Relaxed crystal structures

TcP3 (Pnma), relaxed in r2SCAN:
{"group": "Pnma", "cell": {"a": 16.399, "b": 3.098, "c": 5.242}, "sites": [["Tc", "4c", 0.1612, 0.25, 1.1697], ["P", "4c", 0.2934, 0.25, 0.998], ["P", "4c", 0.1311, 0.75, 0.8462], ["P", "4c", 0.0118, 0.25, 0.1449]]}

CrP3 (Pnma), relaxed in r2SCAN:
{"group": "Pnma", "cell": {"a": 15.308, "b": 3.573, "c": 4.886}, "sites": [["Cr", "4c", 0.1543, 0.25, 0.6528], ["P", "4c", 0.3001, 0.25, 0.4634], ["P", "4c", 0.1196, 0.75, 0.3322], ["P", "4c", 0.0093, 0.25, 0.8571]]}

CrP3 (Pnma), no spin, relaxed in r2SCAN:
{"group": "Pnma", "cell": {"a": 15.14, "b": 3.03, "c": 5.041}, "sites": [["Cr", "4c", 0.1495, 0.25, 0.6573], ["P", "4c", 0.294, 0.25, 0.4732], ["P", "4c", 0.1194, 0.75, 0.3343], ["P", "4c", 0.0144, 0.25, 0.8477]]}

NbP3 (Pnma), relaxed in r2SCAN:
{"group": "Pnma", "cell": {"a": 16.108, "b": 3.242, "c": 5.434}, "sites": [["Nb", "4c", 0.1475, 0.25, 0.6369], ["P", "4c", 0.2999, 0.25, 0.4666], ["P", "4c", 0.1188, 0.75, 0.2957], ["P", "4c", 0.008, 0.25, 0.8595]]}

NbP3 (Pnma), relaxed in PBEsol:
{"group": "Pnma", "cell": {"a": 15.925, "b": 3.137, "c": 5.462}, "sites": [["Nb", "4c", 0.1469, 0.25, 0.6414], ["P", "4c", 0.2981, 0.25, 0.4672], ["P", "4c", 0.1196, 0.75, 0.3], ["P", "4c", 0.0099, 0.25, 0.8589]]}

FeP3 (Im-3), relaxed in r2SCAN:
{"group": "Im-3", "cell": {"a": 7.782}, "sites": [["Fe", "8c", 0.25, 0.25, 0.25], ["P", "24g", 0, 0.1448, 0.3517]]}

NbP3 (Pnma), relaxed in r2SCAN:
{"group": "Pnma", "cell": {"a": 5.185, "b": 3.375, "c": 14.97}, "sites": [["Nb", "4c", 0.3434, 0.25, 0.176], ["P", "4c", 0.9715, 0.75, 0.2018], ["P", "4c", 0.6525, 0.75, 0.1086], ["P", "4c", 0.1388, 0.25, 0.0189]]}

VP3 (Pnma), relaxed in r2SCAN:
{"group": "Pnma", "cell": {"a": 5.011, "b": 3.212, "c": 14.503}, "sites": [["V", "4c", 0.3383, 0.25, 0.1759], ["P", "4c", 0.9745, 0.75, 0.204], ["P", "4c", 0.6388, 0.75, 0.1106], ["P", "4c", 0.1437, 0.25, 0.0221]]}

VP3 (Pnma), no spin, relaxed in r2SCAN:
{"group": "Pnma", "cell": {"a": 15.511, "b": 3.1, "c": 5.17}, "sites": [["V", "4c", 0.1488, 0.25, 0.6547], ["P", "4c", 0.2965, 0.25, 0.4716], ["P", "4c", 0.1194, 0.75, 0.3253], ["P", "4c", 0.0119, 0.25, 0.8512]]}
